Relaxed surfaces of MnPd3 (P63/mmc)

Miller indices refer to the conventional cell with roughly a = 5.5 Å, c = 4.5 Å. A slab's termination, or an adsorbate's site, needn't be the most stable one. Unless it was free, the lattice is the bulk crystal's, which may come from another functional.

A (0001) slab (6 Mn and 18 Pd atoms, net moment 30.3 μB), relaxed in r2SCAN:
24
Lattice="5.5429 0 0 -2.7714 4.8003 0 0 0 25.5044" pbc="T T F"
Pd 1.395 0.806 7.127
Pd 4.148 0.806 7.127
Pd 2.771 3.189 7.127
Mn 0 3.2 7.214
Mn 2.771 1.6 9.347
Pd 0 1.598 9.378
Pd -1.388 4.001 9.378
Pd 1.388 4.001 9.378
Pd 1.393 0.804 11.628
Pd 4.15 0.804 11.628
Mn 0 3.2 11.621
Pd 2.771 3.192 11.628
Pd 0 1.608 13.876
Mn 2.771 1.6 13.884
Pd -1.378 3.996 13.876
Pd 1.378 3.996 13.876
Pd 1.384 0.799 16.126
Pd 4.159 0.799 16.126
Pd 2.771 3.202 16.126
Mn 0 3.2 16.157
Mn 2.771 1.6 18.29
Pd 0 1.611 18.377
Pd -1.376 3.995 18.377
Pd 1.376 3.995 18.377

A (10-10) slab (6 Mn and 18 Pd atoms, net moment 30.5 μB), relaxed in r2SCAN:
24
Lattice="4.4898 0 0 0 5.5429 0 0 0 27.074" pbc="T T F"
Pd 3.367 1.396 7.258
Pd 3.367 4.147 7.258
Pd 1.122 0 7.865
Mn 1.122 2.771 7.964
Mn 3.367 0 9.544
Pd 3.367 2.771 9.584
Pd 1.122 1.365 10.325
Pd 1.122 4.177 10.325
Pd 3.367 1.374 11.957
Pd 3.367 4.169 11.957
Mn 1.122 0 12.742
Pd 1.122 2.771 12.722
Mn 3.367 2.771 14.332
Pd 3.367 0 14.352
Pd 1.122 1.397 15.117
Pd 1.122 4.146 15.117
Pd 3.367 1.406 16.749
Pd 3.367 4.137 16.749
Pd 1.122 0 17.49
Mn 1.122 2.771 17.53
Mn 3.367 0 19.11
Pd 3.367 2.771 19.209
Pd 1.122 1.376 19.816
Pd 1.122 4.167 19.816

A (20-21) slab (10 Mn and 30 Pd atoms, net moment 51.2 μB), relaxed in r2SCAN:
40
Lattice="5.5429 0 0 2.7714 10.1821 0 0 0 23.1054" pbc="T T F"
Mn 2.771 4.207 7.236
Pd 5.543 4.186 7.187
Pd 4.138 9.289 7.206
Pd 6.948 9.289 7.206
Pd 2.771 1.468 7.459
Pd 4.15 6.541 7.465
Pd 6.935 6.541 7.465
Mn 5.543 1.442 7.554
Pd 1.383 3.05 9.241
Pd 4.16 3.05 9.241
Pd 5.543 8.122 9.279
Mn 2.771 8.155 9.253
Pd 1.391 0.319 9.634
Pd 4.152 0.319 9.634
Pd 2.771 5.448 9.594
Mn 5.543 5.426 9.569
Pd 2.771 1.943 11.383
Mn 5.543 1.932 11.368
Pd 4.164 7.019 11.4
Pd 6.921 7.019 11.4
Pd 1.378 4.293 11.706
Pd 4.164 4.293 11.706
Pd 2.771 9.369 11.722
Mn 5.543 9.38 11.737
Pd 1.38 0.811 13.471
Pd 4.162 0.811 13.471
Pd 2.771 5.863 13.511
Mn 5.543 5.886 13.537
Pd 5.543 3.19 13.826
Mn 2.771 3.157 13.853
Pd 4.16 8.262 13.865
Pd 6.926 8.262 13.865
Pd 1.393 4.771 15.64
Pd 4.15 4.771 15.64
Pd 2.771 9.844 15.646
Mn 5.543 9.87 15.552
Pd 1.405 2.022 15.9
Pd 4.138 2.022 15.9
Mn 2.771 7.105 15.87
Pd 5.543 7.126 15.919

A (30-31) slab (14 Mn and 42 Pd atoms, net moment 71.8 μB), relaxed in r2SCAN:
56
Lattice="5.5429 0 0 2.7714 14.2991 0 0 0 24.077" pbc="T T F"
Pd 5.543 0.445 7.187
Mn 2.771 0.509 7.273
Pd 1.392 2.836 7.26
Pd 4.151 2.836 7.26
Pd 4.136 9.789 7.933
Pd 6.95 9.789 7.933
Mn 2.771 12.141 7.94
Pd 5.543 12.157 7.86
Pd 5.543 4.774 8.601
Pd 1.391 7.117 8.626
Pd 4.152 7.117 8.626
Mn 2.771 4.745 8.652
Mn 5.543 2.067 9.412
Pd 4.149 13.981 9.41
Pd 6.936 13.981 9.41
Pd 2.771 2.082 9.464
Mn 2.771 8.976 10.129
Pd 5.543 8.962 10.148
Pd 4.16 11.346 10.17
Pd 6.926 11.346 10.17
Pd 1.369 3.944 10.913
Pd 4.174 3.944 10.913
Pd 2.771 6.33 10.881
Mn 5.543 6.336 10.862
Pd 1.377 1.284 11.683
Pd 4.166 1.284 11.683
Mn 2.771 13.199 11.67
Pd 5.543 13.21 11.672
Pd 4.166 8.181 12.394
Pd 6.92 8.181 12.394
Pd 2.771 10.553 12.405
Mn 5.543 10.565 12.407
Pd 2.771 3.135 13.196
Mn 5.543 3.128 13.215
Pd 1.369 5.52 13.164
Pd 4.174 5.52 13.164
Mn 2.771 0.489 13.948
Pd 5.543 0.503 13.929
Pd 4.154 12.418 13.908
Pd 6.931 12.418 13.908
Pd 2.771 7.383 14.613
Mn 5.543 7.398 14.665
Pd 4.165 9.783 14.667
Pd 6.921 9.783 14.667
Mn 2.771 4.719 15.425
Pd 1.391 2.348 15.451
Pd 4.152 2.348 15.451
Pd 5.543 4.691 15.476
Mn 5.543 11.623 16.137
Pd 4.178 13.975 16.144
Pd 6.907 13.975 16.144
Pd 2.771 11.607 16.217
Pd 1.392 6.629 16.817
Pd 4.151 6.629 16.817
Mn 2.771 8.955 16.804
Pd 5.543 9.019 16.89
